Relaxed structures: LiSnNO

In LiSnNO, every Sn atom was replaced by Si, Ge or Hf. Each began in the structure of LiSnNO, and the atoms and the lattice relaxed within its symmetry.

LiHfNO (Pmmn), unstable to distortion according to a learned potential, relaxed in PBEsol (VASP):
{"group": "Pmmn", "origin": 2, "cell": {"a": 3.159, "b": 4.269, "c": 6.22}, "sites": [["Hf", "2a", 0.25, 0.25, 0.3574], ["Li", "2a", 0.25, 0.25, 0.8809], ["N", "2b", 0.25, 0.75, 0.3986], ["O", "2b", 0.25, 0.75, 0.8638]]}

LiHfNO (Pmmn), unstable to distortion according to a learned potential, relaxed in r2SCAN (VASP):
{"group": "Pmmn", "origin": 2, "cell": {"a": 3.17, "b": 4.275, "c": 6.245}, "sites": [["Hf", "2a", 0.25, 0.25, 0.3572], ["Li", "2a", 0.25, 0.25, 0.883], ["N", "2b", 0.25, 0.75, 0.3992], ["O", "2b", 0.25, 0.75, 0.8635]]}

LiGeNO (Pmmn), held on the lattice of LiSnNO, relaxed in PBEsol (VASP):
{"group": "Pmmn", "origin": 2, "cell": {"a": 3.149, "b": 4.303, "c": 6.303}, "sites": [["Ge", "2a", 0.25, 0.25, 0.3777], ["Li", "2a", 0.25, 0.25, 0.8857], ["N", "2b", 0.25, 0.75, 0.4153], ["O", "2b", 0.25, 0.75, 0.8366]]}

LiGeNO (Pmmn), held on the lattice of LiSnNO, relaxed in r2SCAN (VASP):
{"group": "Pmmn", "origin": 2, "cell": {"a": 3.15, "b": 4.291, "c": 6.294}, "sites": [["Ge", "2a", 0.25, 0.25, 0.3777], ["Li", "2a", 0.25, 0.25, 0.8874], ["N", "2b", 0.25, 0.75, 0.415], ["O", "2b", 0.25, 0.75, 0.8363]]}
